Relaxed crystal structures

Ti2NbV (Fm-3m), relaxed in r2SCAN:
{"group": "Fm-3m", "cell": {"a": 6.468}, "sites": [["Ti", "8c", 0.25, 0.25, 0.25], ["Nb", "4a", 0, 0, 0], ["V", "4b", 0.5, 0.5, 0.5]]}

Ti2NbMo (F-43m), relaxed in r2SCAN:
{"group": "F-43m", "cell": {"a": 6.462}, "sites": [["Ti", "4a", 0, 0, 0], ["Ti", "4c", 0.25, 0.25, 0.25], ["Nb", "4b", 0.5, 0.5, 0.5], ["Mo", "4d", 0.75, 0.75, 0.75]]}

Ti2NbTc (Fm-3m), relaxed in r2SCAN:
{"group": "Fm-3m", "cell": {"a": 6.35}, "sites": [["Ti", "8c", 0.25, 0.25, 0.25], ["Nb", "4a", 0, 0, 0], ["Tc", "4b", 0.5, 0.5, 0.5]]}

ScNbMo2 (Fm-3m), relaxed in r2SCAN:
{"group": "Fm-3m", "cell": {"a": 6.509}, "sites": [["Mo", "8c", 0.25, 0.25, 0.25], ["Nb", "4a", 0, 0, 0], ["Sc", "4b", 0.5, 0.5, 0.5]]}

Ti2NbMo (Imm2), relaxed in r2SCAN:
{"group": "Imm2", "cell": {"a": 4.63, "b": 3.221, "c": 9.023}, "sites": [["Ti", "2a", 0, 0, 0], ["Ti", "2b", 0, 0.5, 0.273], ["Nb", "2a", 0, 0, 0.5375], ["Mo", "2b", 0, 0.5, 0.7669]]}

Ti2NbV (Imm2), relaxed in r2SCAN:
{"group": "Imm2", "cell": {"a": 4.533, "b": 3.229, "c": 9.233}, "sites": [["Ti", "2a", 0, 0, 0], ["Ti", "2b", 0, 0.5, 0.2627], ["Nb", "2a", 0, 0, 0.5166], ["V", "2b", 0, 0.5, 0.7541]]}

Ti2NbMo (Imm2), relaxed in r2SCAN:
{"group": "Imm2", "cell": {"a": 4.558, "b": 3.229, "c": 18.165}, "sites": [["Ti", "2a", 0, 0, 0.005], ["Mo", "2b", 0, 0.5, 0.1235], ["Ti", "2a", 0, 0, 0.2454], ["Mo", "2b", 0, 0.5, 0.3673], ["Nb", "2a", 0, 0, 0.4817], ["Ti", "2b", 0, 0.5, 0.6128], ["Nb", "2a", 0, 0, 0.7383], ["Ti", "2b", 0, 0.5, 0.8683]]}

Ti2NbMo (Pmmm), relaxed in r2SCAN:
{"group": "Pmmm", "cell": {"a": 3.22, "b": 4.597, "c": 4.502}, "sites": [["Nb", "1a", 0, 0, 0], ["Mo", "1f", 0.5, 0.5, 0], ["Ti", "1g", 0, 0.5, 0.5], ["Ti", "1d", 0.5, 0, 0.5]]}

Ti2NbMo (Immm), relaxed in r2SCAN:
{"group": "Immm", "cell": {"a": 3.198, "b": 4.602, "c": 9.12}, "sites": [["Ti", "4i", 0, 0, 0.2694], ["Nb", "2b", 0, 0.5, 0.5], ["Mo", "2d", 0.5, 0, 0.5]]}
